Relaxed structures from a DFT study of Ti at the Σ9 (221)[1-10] symmetric tilt grain boundary in bcc Mo

They can include metastable forms and reference structures, such as a clean host or a free molecule. Learned potentials proposed many of the starting structures, and made any amorphous part.

A periodic cell (Mo143Ti), relaxed in r2SCAN with the first 21 atoms held:
144
Lattice="6.6838 6.6838 0 -6.6838 6.6838 0 0 0 25.7116" pbc="T T T"
Mo -2.228 5.874 0.525
Mo 2.228 5.874 0.525
Mo 0 12.558 0.525
Mo 0 4.36 0.55
Mo -2.228 11.044 0.55
Mo 2.228 11.044 0.55
Mo -2.228 2.847 0.97
Mo 2.228 2.847 0.97
Mo 0 9.531 0.97
Mo 0 1.44 1.784
Mo -2.228 8.124 1.784
Mo 2.228 8.124 1.784
Mo -2.228 5.255 23.908
Mo 2.228 5.255 23.908
Mo 0 11.939 23.908
Mo -4.456 6.87 24.622
Mo 0 6.87 24.622
Mo 4.456 6.87 24.622
Mo 0 1.664 24.924
Mo -2.228 8.348 24.924
Mo 2.228 8.348 24.924
Mo -4.456 6.615 2.279
Mo 0 6.615 2.279
Mo 4.456 6.616 2.278
Mo -2.228 5.052 2.839
Mo 2.228 5.052 2.839
Mo 0 11.736 2.839
Mo -2.227 10.288 3.25
Mo 0 3.604 3.25
Mo 2.228 10.288 3.25
Mo -4.456 8.808 3.805
Mo 0 8.808 3.806
Mo 4.456 8.808 3.806
Mo -0.002 0.656 4.367
Mo -2.228 7.34 4.367
Mo 2.227 7.34 4.367
Mo -4.456 5.838 4.877
Mo 0 5.838 4.877
Mo 4.456 5.838 4.877
Mo -2.229 4.346 5.393
Mo 2.228 4.348 5.391
Mo 0 11.03 5.392
Mo 0 2.864 5.92
Mo -2.227 9.548 5.92
Mo 2.228 9.549 5.92
Mo -4.457 8.067 6.442
Mo 0.002 8.067 6.443
Mo 4.453 8.067 6.443
Mo -2.227 6.574 6.976
Mo 2.228 6.575 6.976
Mo -0.001 13.258 6.976
Mo -4.455 5.093 7.502
Mo 0 5.093 7.499
Mo 4.457 5.093 7.499
Mo -2.229 3.601 8.02
Mo 2.228 3.602 8.012
Mo 0.001 10.285 8.019
Mo -0.003 2.126 8.535
Mo -2.225 8.81 8.535
Mo 2.228 8.812 8.546
Mo -4.456 7.313 9.069
Mo 0.003 7.316 9.077
Mo 4.454 7.316 9.078
Mo -2.226 5.834 9.591
Mo 2.228 5.833 9.59
Mo -0.002 12.518 9.591
Mo 0.002 4.355 10.148
Mo -2.23 11.038 10.148
Mo 2.229 11.05 10.148
Mo 2.228 2.872 10.638
Mo -2.237 2.881 10.666
Mo 0.008 9.565 10.665
Mo 0 1.449 11.047
Mo -2.225 8.132 11.047
Mo 2.229 8.127 11.069
Mo -4.455 6.531 11.733
Mo 0.001 6.512 11.74
Mo 4.455 6.512 11.741
Mo 2.229 5.026 12.068
Mo -2.204 5.06 12.089
Mo -0.023 11.744 12.089
Mo -0.006 0.804 13.379
Mo -2.193 2.281 13.406
Mo 2.228 2.306 13.405
Mo -2.222 7.487 13.38
Mo 2.228 7.458 13.394
Mo -0.037 8.963 13.405
Ti 2.227 10.482 13.532
Mo 0.007 3.813 13.828
Mo -2.238 10.497 13.828
Mo 2.227 5.201 14.648
Mo -2.209 5.22 14.653
Mo -0.021 11.904 14.652
Mo -4.457 6.713 15.122
Mo -0.005 6.72 15.134
Mo 4.46 6.719 15.134
Mo 0.008 1.611 15.704
Mo -2.239 8.295 15.704
Mo 2.227 8.294 15.693
Mo -2.242 3.061 16.098
Mo 2.227 3.057 16.117
Mo 0.013 9.745 16.098
Mo -4.457 4.545 16.652
Mo 0.003 4.541 16.668
Mo 4.451 4.541 16.668
Mo -2.228 6.013 17.223
Mo 2.226 6.021 17.217
Mo -0.003 12.697 17.223
Mo -4.457 7.517 17.735
Mo -0.005 7.518 17.732
Mo 4.459 7.518 17.732
Mo -0.004 2.326 18.248
Mo -2.227 9.01 18.248
Mo 2.226 9.01 18.247
Mo -2.228 3.811 18.774
Mo 2.227 3.81 18.783
Mo -0.002 10.495 18.774
Mo -4.458 5.295 19.292
Mo 0.001 5.297 19.297
Mo 4.451 5.297 19.297
Mo 0 0.104 19.834
Mo -2.229 6.788 19.834
Mo 2.227 6.79 19.832
Mo -4.456 8.273 20.353
Mo 0 8.274 20.355
Mo 4.456 8.274 20.355
Mo -0.003 3.084 20.873
Mo -2.227 9.768 20.874
Mo 2.227 9.769 20.87
Mo -2.23 4.562 21.387
Mo 2.227 4.561 21.39
Mo 0 11.246 21.387
Mo -4.457 6.062 21.937
Mo -0.001 6.063 21.937
Mo 4.455 6.063 21.937
Mo -0.001 0.857 22.446
Mo -2.229 7.541 22.446
Mo 2.227 7.541 22.446
Mo -2.229 2.339 23.013
Mo 2.227 2.339 23.013
Mo 0 9.023 23.014
Mo -0.003 3.825 23.495
Mo -2.229 10.509 23.495
Mo 2.227 10.509 23.494

A periodic cell (Mo143Ti), relaxed in r2SCAN with the first 21 atoms held:
144
Lattice="6.6838 6.6838 0 -6.6838 6.6838 0 0 0 25.7116" pbc="T T T"
Mo -2.228 5.874 0.525
Mo 2.228 5.874 0.525
Mo 0 12.558 0.525
Mo 0 4.36 0.55
Mo -2.228 11.044 0.55
Mo 2.228 11.044 0.55
Mo -2.228 2.847 0.97
Mo 2.228 2.847 0.97
Mo 0 9.531 0.97
Mo 0 1.44 1.784
Mo -2.228 8.124 1.784
Mo 2.228 8.124 1.784
Mo -2.228 5.255 23.908
Mo 2.228 5.255 23.908
Mo 0 11.939 23.908
Mo -4.456 6.87 24.622
Mo 0 6.87 24.622
Mo 4.456 6.87 24.622
Mo 0 1.664 24.924
Mo -2.228 8.348 24.924
Mo 2.228 8.348 24.924
Mo -4.456 6.611 2.278
Mo 0 6.61 2.279
Mo 4.456 6.611 2.277
Mo -2.228 5.046 2.838
Mo 2.228 5.046 2.838
Mo 0 11.729 2.838
Mo 0 3.598 3.25
Mo -2.227 10.282 3.251
Mo 2.228 10.282 3.251
Mo -4.455 8.8 3.806
Mo 0 8.8 3.805
Mo 4.456 8.8 3.806
Mo -0.001 0.646 4.367
Mo -2.228 7.33 4.368
Mo 2.228 7.33 4.368
Mo -4.455 5.828 4.877
Mo 0 5.827 4.876
Mo 4.456 5.827 4.877
Mo -2.228 4.335 5.39
Mo 2.228 4.335 5.39
Mo 0 11.02 5.39
Mo 0.001 2.851 5.92
Mo -2.227 9.536 5.918
Mo 2.228 9.536 5.919
Mo -4.456 8.052 6.441
Mo 0 8.053 6.441
Mo 4.456 8.052 6.442
Mo -2.227 6.56 6.976
Mo 2.228 6.56 6.976
Mo 0.001 13.243 6.976
Mo -4.455 5.077 7.499
Mo 0.001 5.077 7.498
Mo 4.457 5.077 7.499
Mo -2.228 3.583 8.014
Mo 2.229 3.583 8.015
Mo 0 10.268 8.016
Mo 0.001 2.108 8.533
Mo -2.229 8.791 8.535
Mo 2.23 8.791 8.535
Mo -4.455 7.292 9.079
Mo 0.001 7.297 9.077
Mo 4.456 7.292 9.079
Mo -2.229 5.815 9.591
Mo 2.229 5.815 9.591
Mo 0 12.499 9.592
Mo 0 4.331 10.144
Mo -2.229 11.021 10.158
Mo 2.23 11.022 10.158
Mo -2.225 2.852 10.641
Mo 2.226 2.852 10.642
Mo 0 9.538 10.634
Mo 0.001 1.418 11.046
Mo -2.229 8.111 11.052
Mo 2.232 8.111 11.053
Mo 0.001 6.513 11.744
Mo -4.452 6.484 11.767
Mo 4.455 6.484 11.766
Mo -2.208 5.032 12.066
Mo 2.21 5.032 12.065
Mo 0.001 11.695 12.076
Mo 0 0.801 13.379
Mo -2.224 2.317 13.398
Mo 2.222 2.316 13.398
Mo -2.228 7.501 13.392
Mo 2.229 7.5 13.393
Mo 0 9.012 13.398
Mo -0.002 3.829 13.837
Mo -2.239 10.527 13.822
Mo 2.235 10.527 13.823
Mo -2.263 5.223 14.637
Mo 2.26 5.223 14.637
Mo -0.002 11.921 14.649
Mo -4.459 6.749 15.142
Ti -0.001 6.727 15.074
Mo 4.458 6.749 15.142
Mo -0.001 1.628 15.691
Mo -2.233 8.307 15.703
Mo 2.231 8.307 15.703
Mo -2.24 3.071 16.108
Mo 2.239 3.071 16.108
Mo -0.001 9.751 16.105
Mo -0.001 4.544 16.666
Mo -4.465 4.557 16.671
Mo 4.463 4.557 16.672
Mo -2.212 6.029 17.215
Mo 2.207 6.029 17.215
Mo -0.002 12.716 17.227
Mo -4.461 7.531 17.738
Mo -0.001 7.538 17.744
Mo 4.459 7.532 17.738
Mo -0.002 2.35 18.238
Mo -2.23 9.025 18.25
Mo 2.226 9.025 18.25
Mo -2.234 3.824 18.778
Mo 2.231 3.824 18.779
Mo -0.001 10.512 18.781
Mo -4.456 5.307 19.298
Mo -0.002 5.308 19.301
Mo 4.452 5.307 19.298
Mo -0.001 0.114 19.84
Mo -2.233 6.798 19.837
Mo 2.231 6.798 19.837
Mo 0 8.281 20.345
Mo -4.459 8.285 20.353
Mo 4.459 8.285 20.353
Mo -0.001 3.096 20.872
Mo -2.227 9.775 20.874
Mo 2.225 9.775 20.874
Mo -2.229 4.569 21.389
Mo 2.227 4.569 21.389
Mo -0.001 11.25 21.388
Mo -4.456 6.067 21.941
Mo -0.001 6.071 21.935
Mo 4.454 6.067 21.941
Mo -0.001 0.862 22.448
Mo -2.228 7.547 22.444
Mo 2.225 7.547 22.444
Mo -2.229 2.341 23.015
Mo 2.227 2.342 23.015
Mo -0.001 9.027 23.022
Mo -0.001 3.828 23.495
Mo -2.23 10.512 23.494
Mo 2.227 10.512 23.495

A periodic cell (Mo143Ti), relaxed in r2SCAN with the first 21 atoms held:
144
Lattice="6.6838 6.6838 0 -6.6838 6.6838 0 0 0 25.7116" pbc="T T T"
Mo -2.228 5.874 0.525
Mo 2.228 5.874 0.525
Mo 0 12.558 0.525
Mo 0 4.36 0.55
Mo -2.228 11.044 0.55
Mo 2.228 11.044 0.55
Mo -2.228 2.847 0.97
Mo 2.228 2.847 0.97
Mo 0 9.531 0.97
Mo 0 1.44 1.784
Mo -2.228 8.124 1.784
Mo 2.228 8.124 1.784
Mo -2.228 5.255 23.908
Mo 2.228 5.255 23.908
Mo 0 11.939 23.908
Mo -4.456 6.87 24.622
Mo 0 6.87 24.622
Mo 4.456 6.87 24.622
Mo 0 1.664 24.924
Mo -2.228 8.348 24.924
Mo 2.228 8.348 24.924
Mo -4.455 6.613 2.271
Mo 0.001 6.61 2.277
Mo 4.456 6.61 2.277
Mo -2.23 5.048 2.843
Mo 2.228 5.044 2.839
Mo 0.002 11.731 2.842
Mo 0 3.597 3.249
Mo -2.227 10.281 3.249
Mo 2.228 10.283 3.252
Mo -4.455 8.796 3.809
Mo 0 8.799 3.807
Mo 4.457 8.799 3.807
Mo 0.001 0.644 4.369
Mo -2.23 7.328 4.369
Mo 2.228 7.331 4.369
Mo -4.455 5.823 4.888
Mo 0.003 5.827 4.88
Mo 4.454 5.827 4.88
Mo -2.224 4.331 5.388
Mo 2.228 4.334 5.387
Mo -0.004 11.015 5.388
Mo -0.001 2.85 5.923
Mo -2.225 9.534 5.923
Mo 2.229 9.532 5.919
Mo -4.456 8.056 6.441
Mo -0.003 8.052 6.444
Mo 4.459 8.052 6.444
Mo -2.226 6.558 6.977
Mo 2.229 6.562 6.988
Mo 0 13.242 6.976
Mo -4.454 5.077 7.488
Mo 0.004 5.076 7.496
Mo 4.455 5.076 7.496
Mo -2.24 3.583 8.03
Mo 2.229 3.582 8.017
Mo 0.014 10.267 8.029
Mo 0.006 2.108 8.528
Mo -2.231 8.792 8.528
Mo 2.229 8.787 8.536
Mo -4.455 7.273 9.082
Mo -0.01 7.282 9.085
Mo 4.468 7.282 9.085
Mo -2.223 5.817 9.59
Mo 2.229 5.814 9.594
Mo -0.003 12.501 9.59
Mo 0.003 4.336 10.157
Mo -2.227 11.019 10.157
Ti 2.23 11.001 10.212
Mo -2.199 2.836 10.645
Mo 2.229 2.856 10.631
Mo -0.026 9.52 10.646
Mo -2.227 8.113 11.05
Mo 2.231 8.1 11.042
Mo 0.003 1.429 11.05
Mo -4.454 6.543 11.783
Mo 0.006 6.481 11.786
Mo 4.453 6.481 11.785
Mo -2.231 5.025 12.055
Mo 2.231 5.009 12.072
Mo 0.008 11.709 12.055
Mo -0.018 0.809 13.379
Mo -2.239 2.326 13.404
Mo 2.227 2.313 13.404
Mo -2.209 7.493 13.379
Mo 2.228 7.49 13.382
Mo 0.009 9.01 13.405
Mo -0.003 3.828 13.812
Mo -2.23 10.512 13.813
Mo 2.225 10.518 13.826
Mo -2.231 5.239 14.637
Mo 2.225 5.232 14.637
Mo -0.003 11.922 14.638
Mo 0.001 6.746 15.133
Mo 4.452 6.746 15.133
Mo -4.457 6.751 15.129
Mo -0.002 1.631 15.692
Mo -2.23 8.315 15.692
Mo 2.226 8.312 15.694
Mo -2.229 3.079 16.104
Mo 2.227 3.079 16.105
Mo -0.002 9.763 16.105
Mo -4.458 4.562 16.658
Mo -0.002 4.56 16.66
Mo 4.453 4.56 16.66
Mo -2.23 6.031 17.222
Mo 2.225 6.032 17.223
Mo -0.003 12.715 17.221
Mo -4.458 7.533 17.73
Mo -0.002 7.534 17.732
Mo 4.454 7.534 17.732
Mo -0.003 2.341 18.246
Mo -2.23 9.025 18.246
Mo 2.226 9.027 18.246
Mo -2.23 3.826 18.775
Mo 2.226 3.825 18.775
Mo -0.001 10.51 18.774
Mo -4.458 5.31 19.296
Mo -0.003 5.309 19.297
Mo 4.454 5.309 19.297
Mo -0.001 0.118 19.832
Mo -2.23 6.802 19.832
Mo 2.227 6.801 19.833
Mo -4.456 8.284 20.354
Mo -0.001 8.284 20.355
Mo 4.455 8.284 20.355
Mo -0.002 3.094 20.871
Mo -2.229 9.778 20.871
Mo 2.227 9.778 20.871
Mo -2.229 4.57 21.389
Mo 2.226 4.57 21.389
Mo -0.001 11.253 21.389
Mo -4.457 6.069 21.936
Mo -0.001 6.069 21.936
Mo 4.455 6.069 21.936
Mo -0.001 0.863 22.447
Mo -2.229 7.546 22.447
Mo 2.227 7.546 22.448
Mo -2.229 2.343 23.012
Mo 2.227 2.343 23.011
Mo -0.001 9.027 23.012
Mo -0.001 3.828 23.494
Mo -2.23 10.512 23.494
Mo 2.226 10.512 23.494

A periodic cell (Mo143Ti), relaxed in r2SCAN with the first 21 atoms held:
144
Lattice="6.6838 6.6838 0 -6.6838 6.6838 0 0 0 25.7116" pbc="T T T"
Mo -2.228 5.874 0.525
Mo 2.228 5.874 0.525
Mo 0 12.558 0.525
Mo 0 4.36 0.55
Mo -2.228 11.044 0.55
Mo 2.228 11.044 0.55
Mo -2.228 2.847 0.97
Mo 2.228 2.847 0.97
Mo 0 9.531 0.97
Mo 0 1.44 1.784
Mo -2.228 8.124 1.784
Mo 2.228 8.124 1.784
Mo -2.228 5.255 23.908
Mo 2.228 5.255 23.908
Mo 0 11.939 23.908
Mo -4.456 6.87 24.622
Mo 0 6.87 24.622
Mo 4.456 6.87 24.622
Mo 0 1.664 24.924
Mo -2.228 8.348 24.924
Mo 2.228 8.348 24.924
Mo -4.455 6.61 2.277
Mo 0 6.61 2.277
Mo 4.456 6.61 2.276
Mo -2.228 5.044 2.837
Mo 2.228 5.045 2.838
Mo 0 11.728 2.838
Mo 2.229 10.281 3.25
Mo 0 3.597 3.251
Mo -2.228 10.281 3.25
Mo -4.455 8.798 3.805
Mo 0 8.798 3.806
Mo 4.456 8.798 3.806
Mo 0 0.644 4.367
Mo -2.229 7.328 4.367
Mo 2.228 7.328 4.367
Mo -4.456 5.825 4.876
Mo 0 5.825 4.876
Mo 4.456 5.825 4.876
Mo -2.228 4.332 5.39
Mo 2.228 4.332 5.39
Mo 0 11.017 5.39
Mo 0.001 2.848 5.92
Mo -2.228 9.532 5.92
Mo 2.229 9.532 5.92
Mo -4.457 8.049 6.441
Mo 0 8.049 6.441
Mo 4.456 8.049 6.441
Mo -2.227 6.556 6.977
Mo 2.228 6.556 6.977
Mo 0.001 13.24 6.976
Mo -4.454 5.074 7.499
Mo 0.001 5.074 7.498
Mo 4.457 5.074 7.499
Mo -2.227 3.579 8.015
Mo 2.228 3.58 8.015
Mo 0 10.263 8.015
Mo 0 2.103 8.533
Mo -2.228 8.787 8.531
Mo 2.229 8.787 8.531
Mo -4.456 7.288 9.078
Mo 0.001 7.287 9.08
Mo 4.457 7.288 9.078
Mo -2.228 5.811 9.592
Mo 2.228 5.811 9.592
Mo 0.001 12.494 9.592
Mo 0.001 4.331 10.158
Mo -2.226 11.014 10.155
Mo 2.228 11.014 10.155
Mo -2.227 2.846 10.638
Mo 2.227 2.846 10.638
Mo 0.001 9.529 10.631
Mo 0.002 1.418 11.049
Mo -2.227 8.103 11.046
Mo 2.231 8.103 11.046
Mo -4.458 6.484 11.768
Mo 0.001 6.481 11.77
Mo 4.46 6.484 11.768
Mo -2.231 5.012 12.068
Mo 2.233 5.013 12.068
Mo 0.002 11.69 12.071
Mo 0 0.799 13.382
Mo -2.228 2.316 13.404
Mo 2.227 2.316 13.404
Mo -2.224 7.495 13.376
Mo 2.224 7.495 13.376
Mo -0.001 9.007 13.398
Mo -0.002 3.829 13.829
Mo -2.215 10.517 13.86
Mo 2.21 10.517 13.862
Mo -2.222 5.238 14.634
Mo 2.218 5.238 14.634
Mo -0.002 11.932 14.64
Mo -4.446 6.766 15.136
Mo -0.001 6.767 15.147
Mo 4.443 6.766 15.136
Mo -0.002 1.637 15.694
Mo -2.242 8.311 15.693
Mo 2.238 8.311 15.692
Mo -2.226 3.084 16.109
Mo 2.224 3.084 16.109
Ti -0.001 9.776 16.107
Mo -4.44 4.576 16.667
Mo -0.002 4.564 16.66
Mo 4.438 4.576 16.667
Mo -2.236 6.031 17.224
Mo 2.232 6.031 17.224
Mo -0.002 12.714 17.219
Mo -4.462 7.543 17.74
Mo -0.001 7.528 17.746
Mo 4.458 7.543 17.74
Mo -0.002 2.348 18.249
Mo -2.224 9.031 18.238
Mo 2.22 9.031 18.239
Mo -2.225 3.833 18.78
Mo 2.222 3.833 18.779
Mo -0.001 10.519 18.791
Mo -4.458 5.313 19.299
Mo -0.002 5.318 19.293
Mo 4.454 5.313 19.299
Mo -0.001 0.124 19.838
Mo -2.234 6.805 19.838
Mo 2.232 6.805 19.838
Mo -4.456 8.287 20.355
Mo 0 8.287 20.357
Mo 4.455 8.287 20.355
Mo -0.001 3.096 20.877
Mo -2.234 9.78 20.876
Mo 2.231 9.78 20.876
Mo -2.227 4.573 21.387
Mo 2.225 4.573 21.387
Mo -0.001 11.254 21.381
Mo -4.458 6.07 21.937
Mo -0.001 6.072 21.937
Mo 4.456 6.071 21.937
Mo -0.001 0.864 22.446
Mo -2.229 7.548 22.448
Mo 2.227 7.548 22.448
Mo -2.228 2.343 23.018
Mo 2.227 2.343 23.018
Mo -0.001 9.028 23.012
Mo -0.002 3.829 23.496
Mo -2.228 10.513 23.492
Mo 2.226 10.513 23.492

A periodic cell (Mo143Ti), relaxed in r2SCAN with the first 21 atoms held:
144
Lattice="6.6838 6.6838 0 -6.6838 6.6838 0 0 0 25.7116" pbc="T T T"
Mo -2.228 5.874 0.525
Mo 2.228 5.874 0.525
Mo 0 12.558 0.525
Mo 0 4.36 0.55
Mo -2.228 11.044 0.55
Mo 2.228 11.044 0.55
Mo -2.228 2.847 0.97
Mo 2.228 2.847 0.97
Mo 0 9.531 0.97
Mo 0 1.44 1.784
Mo -2.228 8.124 1.784
Mo 2.228 8.124 1.784
Mo -2.228 5.255 23.908
Mo 2.228 5.255 23.908
Mo 0 11.939 23.908
Mo -4.456 6.87 24.622
Mo 0 6.87 24.622
Mo 4.456 6.87 24.622
Mo 0 1.664 24.924
Mo -2.228 8.348 24.924
Mo 2.228 8.348 24.924
Mo -4.455 6.609 2.273
Mo 0 6.612 2.278
Mo 4.455 6.61 2.273
Mo -2.228 5.044 2.839
Mo 2.228 5.044 2.839
Mo 0 11.728 2.841
Mo 0.001 3.598 3.252
Mo -2.226 10.28 3.251
Mo 2.227 10.28 3.251
Mo -4.458 8.798 3.81
Mo 0.001 8.795 3.816
Mo 4.459 8.799 3.81
Mo -0.001 0.641 4.364
Mo -2.232 7.326 4.364
Mo 2.231 7.326 4.364
Mo -4.455 5.823 4.879
Mo 0 5.824 4.877
Mo 4.456 5.823 4.879
Mo -2.234 4.332 5.387
Mo 2.234 4.332 5.387
Mo 0 11.018 5.388
Mo 0.001 2.856 5.931
Mo -2.228 9.531 5.92
Mo 2.23 9.531 5.92
Mo -4.459 8.05 6.44
Mo 4.459 8.05 6.44
Mo 0 8.054 6.433
Mo -2.219 6.554 6.988
Mo 2.22 6.554 6.988
Mo 0.001 13.241 6.978
Mo -4.458 5.075 7.494
Mo 0.001 5.057 7.481
Mo 4.461 5.075 7.494
Mo -2.234 3.573 8.021
Mo 2.235 3.573 8.021
Mo 0.001 10.255 8.021
Mo 0.001 2.102 8.537
Mo -2.239 8.794 8.529
Mo 2.241 8.794 8.53
Mo -4.456 7.286 9.083
Ti 0.001 7.285 9.094
Mo 4.458 7.286 9.083
Mo -2.238 5.8 9.595
Mo 2.24 5.8 9.594
Mo 0 12.498 9.591
Mo 0.001 4.341 10.158
Mo -2.234 11.021 10.158
Mo 2.236 11.021 10.158
Mo -2.225 2.841 10.646
Mo 2.226 2.841 10.646
Mo 0 9.534 10.643
Mo -2.212 8.1 11.036
Mo 2.216 8.1 11.037
Mo 0.002 1.42 11.051
Mo -4.461 6.485 11.781
Mo 0.001 6.462 11.814
Mo 4.464 6.486 11.78
Mo -2.232 5.008 12.072
Mo 2.236 5.008 12.072
Mo 0.002 11.693 12.065
Mo 0.001 0.817 13.384
Mo -2.228 2.327 13.409
Mo 2.227 2.327 13.409
Mo -2.233 7.501 13.372
Mo 2.233 7.5 13.372
Mo -0.001 9.008 13.408
Mo -0.002 3.841 13.822
Mo -2.228 10.522 13.813
Mo 2.224 10.522 13.813
Mo -2.227 5.251 14.636
Mo 2.223 5.25 14.636
Mo -0.002 11.93 14.634
Mo -4.457 6.755 15.134
Mo -0.001 6.758 15.134
Mo 4.455 6.755 15.134
Mo -0.002 1.638 15.695
Mo -2.23 8.322 15.689
Mo 2.227 8.322 15.69
Mo -2.23 3.088 16.105
Mo 2.228 3.087 16.105
Mo -0.001 9.771 16.103
Mo -4.457 4.568 16.659
Mo -0.001 4.568 16.662
Mo 4.454 4.568 16.66
Mo -2.23 6.039 17.222
Mo 2.225 6.039 17.222
Mo -0.002 12.722 17.222
Mo -4.457 7.54 17.731
Mo -0.001 7.541 17.731
Mo 4.454 7.541 17.732
Mo -0.002 2.349 18.246
Mo -2.229 9.032 18.245
Mo 2.226 9.032 18.245
Mo -2.229 3.832 18.775
Mo 2.227 3.832 18.775
Mo -0.001 10.516 18.774
Mo -4.458 5.315 19.296
Mo -0.002 5.315 19.297
Mo 4.454 5.315 19.297
Mo -0.001 0.123 19.832
Mo -2.229 6.807 19.832
Mo 2.227 6.807 19.832
Mo -4.456 8.289 20.355
Mo 0 8.289 20.355
Mo 4.455 8.289 20.355
Mo -0.001 3.098 20.871
Mo -2.229 9.782 20.871
Mo 2.227 9.782 20.871
Mo -2.229 4.573 21.389
Mo 2.227 4.574 21.389
Mo -0.001 11.257 21.388
Mo -4.457 6.072 21.936
Mo -0.001 6.072 21.937
Mo 4.455 6.072 21.936
Mo -0.001 0.865 22.448
Mo -2.229 7.55 22.448
Mo 2.227 7.55 22.448
Mo -2.229 2.345 23.011
Mo 2.227 2.345 23.011
Mo -0.001 9.029 23.011
Mo -0.001 3.829 23.494
Mo -2.229 10.513 23.494
Mo 2.226 10.513 23.494

A periodic cell (Mo143Ti), relaxed in r2SCAN with the first 21 atoms held:
144
Lattice="6.6838 6.6838 0 -6.6838 6.6838 0 0 0 25.7116" pbc="T T T"
Mo -2.228 5.874 0.525
Mo 2.228 5.874 0.525
Mo 0 12.558 0.525
Mo 0 4.36 0.55
Mo -2.228 11.044 0.55
Mo 2.228 11.044 0.55
Mo -2.228 2.847 0.97
Mo 2.228 2.847 0.97
Mo 0 9.531 0.97
Mo 0 1.44 1.784
Mo -2.228 8.124 1.784
Mo 2.228 8.124 1.784
Mo -2.228 5.255 23.908
Mo 2.228 5.255 23.908
Mo 0 11.939 23.908
Mo -4.456 6.87 24.622
Mo 0 6.87 24.622
Mo 4.456 6.87 24.622
Mo 0 1.664 24.924
Mo -2.228 8.348 24.924
Mo 2.228 8.348 24.924
Mo -4.456 6.611 2.28
Mo 0 6.612 2.28
Mo 4.456 6.612 2.28
Mo -2.228 5.047 2.838
Mo 2.228 5.046 2.838
Mo 0 11.731 2.838
Mo 0 3.598 3.252
Mo -2.227 10.282 3.252
Mo 2.229 10.283 3.252
Mo -4.455 8.8 3.807
Mo 0.001 8.801 3.807
Mo 4.456 8.801 3.807
Mo -0.001 0.647 4.369
Mo -2.228 7.331 4.369
Mo 2.228 7.331 4.369
Mo -4.456 5.828 4.878
Mo 0.001 5.828 4.878
Mo 4.456 5.828 4.878
Mo -2.228 4.336 5.393
Mo 2.228 4.336 5.392
Mo 0 11.019 5.392
Mo 0 2.852 5.921
Mo -2.227 9.536 5.921
Mo 2.229 9.536 5.922
Mo -4.456 8.053 6.444
Mo 0 8.053 6.444
Mo 4.455 8.053 6.444
Mo -2.227 6.561 6.978
Mo 2.229 6.56 6.979
Mo 0.001 13.244 6.978
Mo -4.455 5.079 7.502
Mo 0.001 5.078 7.501
Mo 4.458 5.079 7.501
Mo -2.228 3.585 8.018
Mo 2.228 3.583 8.018
Mo 0.001 10.269 8.019
Mo 0 2.109 8.537
Mo -2.226 8.793 8.537
Mo 2.229 8.794 8.537
Mo -4.455 7.293 9.082
Mo 0.001 7.294 9.082
Mo 4.456 7.295 9.082
Mo -2.227 5.817 9.596
Mo 2.228 5.815 9.593
Mo 0 12.5 9.596
Mo 0.003 4.335 10.155
Mo -2.229 11.019 10.155
Mo 2.229 11.021 10.165
Mo -2.228 2.855 10.646
Mo 2.228 2.852 10.643
Mo 0.001 9.539 10.646
Mo 0.003 1.427 11.054
Mo -2.227 8.111 11.054
Mo 2.23 8.109 11.058
Mo -4.455 6.493 11.768
Mo 0.005 6.494 11.76
Mo 4.453 6.494 11.761
Mo -2.217 5.022 12.072
Mo 2.23 5.016 12.071
Mo -0.008 11.707 12.073
Mo -0.014 0.793 13.381
Mo -2.228 2.315 13.402
Mo 2.227 2.305 13.417
Mo -2.215 7.476 13.381
Mo 2.228 7.488 13.385
Mo -0.003 8.998 13.402
Mo 0.002 3.82 13.811
Mo -2.235 10.504 13.81
Mo 2.225 10.507 13.79
Mo 2.226 5.227 14.638
Mo -2.25 5.227 14.65
Mo 0.016 11.912 14.65
Mo 0.003 6.741 15.123
Mo 4.45 6.741 15.123
Mo -4.458 6.76 15.12
Mo -0.01 1.633 15.692
Mo -2.222 8.317 15.692
Mo 2.226 8.318 15.699
Mo -2.218 3.067 16.109
Mo 2.227 3.078 16.108
Mo -0.013 9.751 16.109
Ti -4.458 4.555 16.66
Mo -0.003 4.559 16.658
Mo 4.455 4.559 16.658
Mo -2.219 6.039 17.226
Mo 2.225 6.028 17.22
Mo -0.014 12.723 17.226
Mo -4.457 7.526 17.726
Mo -0.009 7.525 17.731
Mo 4.462 7.525 17.731
Mo 0.002 2.342 18.252
Mo -2.234 9.026 18.251
Mo 2.226 9.016 18.254
Mo -2.236 3.826 18.767
Mo 2.226 3.827 18.773
Mo 0.005 10.51 18.768
Mo -4.458 5.311 19.308
Mo 0.001 5.308 19.299
Mo 4.451 5.308 19.299
Mo -0.002 0.117 19.835
Mo -2.229 6.801 19.835
Mo 2.227 6.804 19.829
Mo -4.456 8.285 20.356
Mo -0.004 8.284 20.354
Mo 4.458 8.284 20.354
Mo -0.002 3.093 20.87
Mo -2.229 9.777 20.871
Mo 2.227 9.777 20.873
Mo -2.227 4.567 21.391
Mo 2.227 4.568 21.391
Mo -0.004 11.251 21.39
Mo -4.457 6.067 21.928
Mo 0 6.069 21.935
Mo 4.454 6.069 21.935
Mo -0.001 0.861 22.446
Mo -2.23 7.544 22.446
Mo 2.227 7.547 22.445
Mo -2.229 2.342 23.012
Mo 2.227 2.34 23.01
Mo -0.001 9.026 23.012
Mo -0.001 3.827 23.496
Mo -2.23 10.511 23.496
Mo 2.226 10.512 23.493
